Relaxed structures from a DFT study of hexafluorobutadiene adsorbed on Ge(100)-(2×1), with one H on each dimer atom

They can include metastable forms and reference structures, such as a clean host or a free molecule. Learned potentials proposed many of the starting structures, and made any amorphous part.

A slab (C4F6Ge56H24), relaxed in r2SCAN+rVV10 with the first 32 atoms held:
90
Lattice="11.3135 0 0 0 11.3135 0 0 0 32" pbc="T T F"
H 3.677 0.849 5.007
H 9.331 0.846 5
H 4.808 1.98 5.007
H 10.467 1.982 5
H 0.846 3.674 5
H 6.505 3.677 5.007
H 1.982 4.811 5
H 7.637 4.808 5.007
H 3.674 6.503 5
H 9.334 6.505 5.007
H 4.811 7.639 5
H 10.465 7.637 5.007
H 0.849 9.334 5.007
H 6.503 9.331 5
H 1.98 10.465 5.007
H 7.639 10.467 5
Ge 2.828 0 5.937
Ge 8.485 0 5.937
Ge 0 2.828 5.937
Ge 5.657 2.828 5.937
Ge 2.828 5.657 5.937
Ge 8.485 5.657 5.937
Ge 0 8.485 5.937
Ge 5.657 8.485 5.937
Ge 1.414 1.414 7.352
Ge 7.071 1.414 7.352
Ge 4.243 4.243 7.352
Ge 9.899 4.243 7.352
Ge 1.414 7.071 7.352
Ge 7.071 7.071 7.352
Ge 4.243 9.899 7.352
Ge 9.899 9.899 7.352
Ge 11.292 0.024 8.757
Ge 8.508 2.807 8.756
Ge 2.806 2.851 8.759
Ge 0.022 5.635 8.759
Ge 5.634 5.678 8.758
Ge 2.85 8.462 8.757
Ge 8.462 8.507 8.758
Ge 5.678 11.292 8.758
Ge 4.243 1.415 10.085
Ge 7.073 4.244 10.082
Ge 9.9 7.072 10.083
Ge 1.414 9.901 10.08
Ge 9.904 1.421 10.252
Ge 1.416 4.245 10.257
Ge 4.235 7.065 10.253
Ge 7.07 9.9 10.252
Ge 5.659 2.832 11.444
Ge 8.488 5.656 11.445
Ge 0.001 8.489 11.442
Ge 2.828 11.312 11.444
Ge 8.489 0.006 11.703
Ge 0.004 2.835 11.721
Ge 2.823 5.656 11.726
Ge 5.649 8.481 11.702
Ge 1.499 1.33 13.005
Ge 6.997 1.497 12.993
Ge 4.327 4.155 13.009
Ge 9.82 4.333 13.014
Ge 7.146 6.991 12.989
Ge 1.323 7.161 13.008
Ge 9.981 9.828 12.991
Ge 4.157 9.971 12.996
Ge 5.145 0.51 14.244
Ge 3.385 2.269 14.249
Ge 8.995 7.976 14.242
Ge 7.955 3.359 14.262
Ge 6.193 5.127 14.256
Ge 10.758 6.22 14.262
Ge 2.295 9.017 14.266
Ge 0.53 10.783 14.261
F 2.48 5.349 15.57
H 5.518 0.14 15.69
H 3.052 2.592 15.715
H 8.326 2.981 15.707
H 5.83 5.514 15.701
H 11.09 5.902 15.727
H 8.616 8.352 15.685
H 2.669 8.645 15.709
H 0.148 11.164 15.703
F 0.697 3.616 16.643
C 2.541 5.028 16.885
C 1.615 4.2 17.37
F 3.84 6.901 17.549
C 3.651 5.567 17.617
C 4.525 4.846 18.319
F 4.486 3.54 18.417
F 1.547 3.844 18.629
F 5.51 5.362 19.006

A slab (C4F6Ge56H24), relaxed in r2SCAN+rVV10 with the first 32 atoms held:
90
Lattice="11.3135 0 0 0 11.3135 0 0 0 32" pbc="T T F"
H 3.677 0.849 5.007
H 9.331 0.846 5
H 4.808 1.98 5.007
H 10.467 1.982 5
H 0.846 3.674 5
H 6.505 3.677 5.007
H 1.982 4.811 5
H 7.637 4.808 5.007
H 3.674 6.503 5
H 9.334 6.505 5.007
H 4.811 7.639 5
H 10.465 7.637 5.007
H 0.849 9.334 5.007
H 6.503 9.331 5
H 1.98 10.465 5.007
H 7.639 10.467 5
Ge 2.828 0 5.937
Ge 8.485 0 5.937
Ge 0 2.828 5.937
Ge 5.657 2.828 5.937
Ge 2.828 5.657 5.937
Ge 8.485 5.657 5.937
Ge 0 8.485 5.937
Ge 5.657 8.485 5.937
Ge 1.414 1.414 7.352
Ge 7.071 1.414 7.352
Ge 4.243 4.243 7.352
Ge 9.899 4.243 7.352
Ge 1.414 7.071 7.352
Ge 7.071 7.071 7.352
Ge 4.243 9.899 7.352
Ge 9.899 9.899 7.352
Ge 11.291 0.022 8.76
Ge 2.806 2.849 8.757
Ge 8.507 2.806 8.759
Ge 0.021 5.633 8.757
Ge 5.635 5.679 8.758
Ge 2.85 8.463 8.758
Ge 8.463 8.509 8.757
Ge 5.68 11.292 8.757
Ge 4.244 1.415 10.082
Ge 7.07 4.243 10.085
Ge 9.899 7.071 10.08
Ge 1.415 9.899 10.085
Ge 9.9 1.415 10.258
Ge 1.406 4.234 10.253
Ge 4.242 7.071 10.252
Ge 7.076 9.906 10.252
Ge 2.831 0.003 11.444
Ge 5.657 2.826 11.447
Ge 8.485 5.659 11.443
Ge 11.312 8.482 11.443
Ge 8.488 0.006 11.723
Ge 11.307 2.826 11.727
Ge 2.82 5.65 11.702
Ge 5.662 8.491 11.702
Ge 1.498 1.325 13.009
Ge 6.989 1.504 13.017
Ge 4.314 4.16 12.992
Ge 9.807 4.331 13.009
Ge 7.153 6.999 12.992
Ge 1.328 7.14 12.993
Ge 9.984 9.813 13.006
Ge 4.17 9.982 12.992
Ge 6.163 5.149 14.242
Ge 2.319 8.99 14.239
Ge 0.561 10.747 14.246
Ge 5.124 0.53 14.265
Ge 3.359 2.297 14.262
Ge 7.926 3.394 14.262
Ge 10.781 6.187 14.267
Ge 9.015 7.953 14.263
F 10.927 2.478 15.56
H 5.496 0.15 15.709
H 2.987 2.68 15.707
H 8.255 3.077 15.728
H 5.786 5.527 15.685
H 11.159 5.812 15.708
H 8.633 8.335 15.704
H 2.691 8.622 15.686
H 0.236 11.061 15.715
F 9.118 0.692 16.476
C 10.93 2.111 16.863
C 9.99 1.258 17.271
F 0.869 3.968 17.647
C 0.684 2.632 17.666
C 1.526 1.896 18.391
F 1.492 0.587 18.452
F 9.861 0.851 18.51
F 2.47 2.398 19.145

A slab (C4F6Ge56H24), relaxed in r2SCAN+rVV10 with the first 32 atoms held:
90
Lattice="11.3135 0 0 0 11.3135 0 0 0 32" pbc="T T F"
H 3.677 0.849 5.007
H 9.331 0.846 5
H 4.808 1.98 5.007
H 10.467 1.982 5
H 0.846 3.674 5
H 6.505 3.677 5.007
H 1.982 4.811 5
H 7.637 4.808 5.007
H 3.674 6.503 5
H 9.334 6.505 5.007
H 4.811 7.639 5
H 10.465 7.637 5.007
H 0.849 9.334 5.007
H 6.503 9.331 5
H 1.98 10.465 5.007
H 7.639 10.467 5
Ge 2.828 0 5.937
Ge 8.485 0 5.937
Ge 0 2.828 5.937
Ge 5.657 2.828 5.937
Ge 2.828 5.657 5.937
Ge 8.485 5.657 5.937
Ge 0 8.485 5.937
Ge 5.657 8.485 5.937
Ge 1.414 1.414 7.352
Ge 7.071 1.414 7.352
Ge 4.243 4.243 7.352
Ge 9.899 4.243 7.352
Ge 1.414 7.071 7.352
Ge 7.071 7.071 7.352
Ge 4.243 9.899 7.352
Ge 9.899 9.899 7.352
Ge 11.292 0.021 8.758
Ge 8.507 2.807 8.758
Ge 2.807 2.852 8.756
Ge 0.023 5.636 8.757
Ge 5.635 5.679 8.76
Ge 2.851 8.463 8.76
Ge 8.462 8.506 8.757
Ge 5.678 11.29 8.757
Ge 4.242 1.414 10.081
Ge 7.071 4.242 10.086
Ge 9.899 7.071 10.08
Ge 1.414 9.899 10.086
Ge 9.899 1.414 10.252
Ge 1.421 4.25 10.252
Ge 4.242 7.071 10.258
Ge 7.064 9.892 10.252
Ge 2.831 0.001 11.445
Ge 5.654 2.827 11.445
Ge 8.486 5.66 11.444
Ge -0.001 8.482 11.444
Ge 0.007 2.835 11.701
Ge 2.832 5.661 11.725
Ge 5.653 8.481 11.725
Ge 8.478 11.307 11.701
Ge 1.498 1.344 12.992
Ge 6.987 1.485 12.992
Ge 4.33 4.158 13.011
Ge 9.829 4.327 12.99
Ge 7.155 6.984 13.012
Ge 1.33 7.159 13.012
Ge 9.97 9.815 12.991
Ge 4.155 9.984 13.012
Ge 7.978 3.336 14.236
Ge 0.507 10.806 14.237
Ge 5.126 0.531 14.266
Ge 3.359 2.298 14.266
Ge 6.219 5.094 14.251
Ge 10.782 6.187 14.264
Ge 9.017 7.954 14.265
Ge 2.266 9.048 14.252
H 5.508 0.155 15.709
H 2.977 2.674 15.709
H 8.352 2.964 15.682
H 5.9 5.41 15.719
H 11.155 5.804 15.707
H 8.643 8.337 15.707
H 2.585 8.732 15.72
H 0.133 11.179 15.683
F 3.265 6.049 15.958
F 5.208 8.091 15.983
C 3.592 6.736 17.074
C 4.877 7.381 17.083
F 1.577 6.093 18.055
C 2.703 6.759 18.068
C 5.763 7.334 18.078
F 6.891 7.996 18.081
F 5.598 6.632 19.174
F 2.865 7.436 19.18

A slab (C4F6Ge56H24), relaxed in r2SCAN+rVV10 with the first 32 atoms held:
90
Lattice="11.3135 0 0 0 11.3135 0 0 0 32" pbc="T T F"
H 3.677 0.849 5.007
H 9.331 0.846 5
H 4.808 1.98 5.007
H 10.467 1.982 5
H 0.846 3.674 5
H 6.505 3.677 5.007
H 1.982 4.811 5
H 7.637 4.808 5.007
H 3.674 6.503 5
H 9.334 6.505 5.007
H 4.811 7.639 5
H 10.465 7.637 5.007
H 0.849 9.334 5.007
H 6.503 9.331 5
H 1.98 10.465 5.007
H 7.639 10.467 5
Ge 2.828 0 5.937
Ge 8.485 0 5.937
Ge 0 2.828 5.937
Ge 5.657 2.828 5.937
Ge 2.828 5.657 5.937
Ge 8.485 5.657 5.937
Ge 0 8.485 5.937
Ge 5.657 8.485 5.937
Ge 1.414 1.414 7.352
Ge 7.071 1.414 7.352
Ge 4.243 4.243 7.352
Ge 9.899 4.243 7.352
Ge 1.414 7.071 7.352
Ge 7.071 7.071 7.352
Ge 4.243 9.899 7.352
Ge 9.899 9.899 7.352
Ge 11.291 0.02 8.758
Ge 8.506 2.806 8.758
Ge 2.807 2.853 8.757
Ge 0.024 5.635 8.758
Ge 5.632 5.68 8.757
Ge 2.849 8.463 8.759
Ge 8.465 8.508 8.758
Ge 5.679 11.293 8.758
Ge 4.243 1.418 10.082
Ge 7.066 4.241 10.08
Ge 9.904 7.073 10.082
Ge 1.413 9.897 10.087
Ge 9.899 1.412 10.253
Ge 1.417 4.245 10.255
Ge 4.239 7.069 10.256
Ge 7.073 9.9 10.252
Ge 2.827 0.006 11.44
Ge 5.653 2.831 11.45
Ge 8.483 5.658 11.43
Ge 0.004 8.48 11.455
Ge 0.002 2.827 11.709
Ge 2.827 5.657 11.724
Ge 5.656 8.487 11.706
Ge 8.486 11.312 11.716
Ge 1.499 1.335 13.004
Ge 6.987 1.495 13.003
Ge 4.322 4.16 13.015
Ge 9.813 4.325 12.982
Ge 7.155 6.99 12.988
Ge 1.331 7.148 13.024
Ge 9.983 9.815 13.007
Ge 4.163 9.988 12.989
Ge 6.2 5.126 14.248
Ge 5.123 0.53 14.262
Ge 3.358 2.297 14.274
Ge 7.96 3.359 14.252
Ge 10.767 6.175 14.258
Ge 9.012 7.949 14.258
Ge 2.307 9.026 14.254
Ge 0.534 10.784 14.263
H 5.501 0.14 15.702
H 2.977 2.666 15.717
H 8.342 2.992 15.697
H 5.854 5.524 15.691
H 11.096 5.752 15.696
H 8.626 8.319 15.702
H 2.733 8.689 15.694
H 0.163 11.159 15.708
F 2.555 5.797 16.017
C 2.879 6.24 17.253
F 0.92 7.511 17.355
F 4.379 4.477 17.768
C 4.144 5.805 17.773
C 2.028 7.052 17.879
C 5.103 6.61 18.231
F 5.019 7.917 18.241
F 6.229 6.183 18.74
F 2.223 7.511 19.092

A slab (C4F6Ge56H24), relaxed in r2SCAN+rVV10 with the first 32 atoms held:
90
Lattice="11.3135 0 0 0 11.3135 0 0 0 32" pbc="T T F"
H 3.677 0.849 5.007
H 9.331 0.846 5
H 4.808 1.98 5.007
H 10.467 1.982 5
H 0.846 3.674 5
H 6.505 3.677 5.007
H 1.982 4.811 5
H 7.637 4.808 5.007
H 3.674 6.503 5
H 9.334 6.505 5.007
H 4.811 7.639 5
H 10.465 7.637 5.007
H 0.849 9.334 5.007
H 6.503 9.331 5
H 1.98 10.465 5.007
H 7.639 10.467 5
Ge 2.828 0 5.937
Ge 8.485 0 5.937
Ge 0 2.828 5.937
Ge 5.657 2.828 5.937
Ge 2.828 5.657 5.937
Ge 8.485 5.657 5.937
Ge 0 8.485 5.937
Ge 5.657 8.485 5.937
Ge 1.414 1.414 7.352
Ge 7.071 1.414 7.352
Ge 4.243 4.243 7.352
Ge 9.899 4.243 7.352
Ge 1.414 7.071 7.352
Ge 7.071 7.071 7.352
Ge 4.243 9.899 7.352
Ge 9.899 9.899 7.352
Ge 11.292 0.022 8.759
Ge 8.507 2.807 8.758
Ge 2.806 2.852 8.757
Ge 0.025 5.635 8.756
Ge 5.635 5.68 8.761
Ge 2.852 8.463 8.759
Ge 8.461 8.505 8.757
Ge 5.676 11.292 8.757
Ge 4.239 1.414 10.084
Ge 7.072 4.244 10.086
Ge 9.902 7.069 10.079
Ge 1.419 9.901 10.084
Ge 7.059 9.89 10.25
Ge 9.899 1.416 10.252
Ge 1.419 4.248 10.254
Ge 4.243 7.072 10.259
Ge 5.656 2.827 11.444
Ge 8.494 5.655 11.446
Ge 0.002 8.484 11.437
Ge 2.832 11.311 11.451
Ge 0.007 2.834 11.707
Ge 2.829 5.664 11.724
Ge 5.645 8.487 11.73
Ge 8.475 11.305 11.692
Ge 1.501 1.344 12.995
Ge 6.981 1.474 12.985
Ge 4.326 4.155 13.014
Ge 9.828 4.323 13.003
Ge 7.17 6.997 13.003
Ge 1.324 7.162 13.012
Ge 9.974 9.821 12.976
Ge 4.145 9.981 13.029
Ge 7.99 3.299 14.245
Ge 6.253 5.086 14.226
Ge 0.499 10.81 14.239
Ge 5.127 0.529 14.275
Ge 3.36 2.293 14.278
Ge 10.78 6.188 14.275
Ge 9.03 7.967 14.258
Ge 2.251 9.047 14.272
H 3.724 6.001 15.491
F 4.882 7.643 15.541
H 5.519 0.159 15.715
H 2.964 2.672 15.713
H 8.345 2.897 15.681
H 11.159 5.818 15.717
H 8.664 8.387 15.689
H 2.547 8.704 15.737
H 0.109 11.186 15.678
C 4.519 6.447 16.099
C 5.743 5.555 16.154
F 5.314 4.341 16.732
F 8.027 5.331 16.748
C 6.902 6.079 16.894
F 4.003 6.692 17.331
C 7.058 7.167 17.65
F 6.142 8.05 17.937
F 8.215 7.487 18.179

A slab (C4F6Ge56H24), relaxed in r2SCAN+rVV10 with the first 32 atoms held:
90
Lattice="11.3135 0 0 0 11.3135 0 0 0 32" pbc="T T F"
H 3.677 0.849 5.007
H 9.331 0.846 5
H 4.808 1.98 5.007
H 10.467 1.982 5
H 0.846 3.674 5
H 6.505 3.677 5.007
H 1.982 4.811 5
H 7.637 4.808 5.007
H 3.674 6.503 5
H 9.334 6.505 5.007
H 4.811 7.639 5
H 10.465 7.637 5.007
H 0.849 9.334 5.007
H 6.503 9.331 5
H 1.98 10.465 5.007
H 7.639 10.467 5
Ge 2.828 0 5.937
Ge 8.485 0 5.937
Ge 0 2.828 5.937
Ge 5.657 2.828 5.937
Ge 2.828 5.657 5.937
Ge 8.485 5.657 5.937
Ge 0 8.485 5.937
Ge 5.657 8.485 5.937
Ge 1.414 1.414 7.352
Ge 7.071 1.414 7.352
Ge 4.243 4.243 7.352
Ge 9.899 4.243 7.352
Ge 1.414 7.071 7.352
Ge 7.071 7.071 7.352
Ge 4.243 9.899 7.352
Ge 9.899 9.899 7.352
Ge 11.288 0.023 8.757
Ge 2.805 2.85 8.756
Ge 8.503 2.812 8.76
Ge 0.018 5.633 8.756
Ge 5.639 5.681 8.76
Ge 2.859 8.462 8.755
Ge 8.462 8.506 8.761
Ge 5.679 11.288 8.758
Ge 4.242 1.412 10.079
Ge 7.073 4.251 10.096
Ge 9.896 7.066 10.085
Ge 1.423 9.901 10.07
Ge 1.409 4.242 10.249
Ge 9.884 1.408 10.251
Ge 4.26 7.082 10.257
Ge 7.069 9.895 10.26
Ge 5.657 2.821 11.439
Ge 0.017 8.478 11.421
Ge 2.828 11.312 11.442
Ge 8.48 5.672 11.474
Ge 11.296 2.824 11.699
Ge 2.838 5.661 11.687
Ge 5.667 8.493 11.747
Ge 8.472 11.308 11.723
Ge 1.478 1.334 12.98
Ge 6.965 1.489 13.017
Ge 4.316 4.164 12.971
Ge 9.806 4.305 13.007
Ge 1.358 7.154 12.978
Ge 9.994 9.798 12.97
Ge 4.157 9.998 13.02
Ge 7.154 6.989 13.07
Ge 3.316 2.331 14.233
Ge 10.85 6.138 14.242
Ge 0.528 10.777 14.24
Ge 5.068 0.576 14.277
Ge 7.936 3.344 14.271
Ge 6.157 5.103 14.271
Ge 9.106 7.913 14.268
Ge 2.296 9.014 14.262
F 7.581 10.358 15.311
H 5.363 0.256 15.747
H 2.93 2.725 15.668
H 8.315 2.952 15.707
H 5.727 5.455 15.703
H 11.242 5.777 15.685
H 2.656 8.631 15.706
H 0.138 11.156 15.682
F 6.542 8.632 16.134
C 8.923 8.641 16.163
H 9.716 9.397 16.19
C 7.632 9.41 16.281
F 8.342 5.734 16.474
C 9.169 7.748 17.312
C 8.9 6.454 17.431
F 7.501 10.047 17.456
F 9.763 8.335 18.376
F 9.165 5.729 18.489
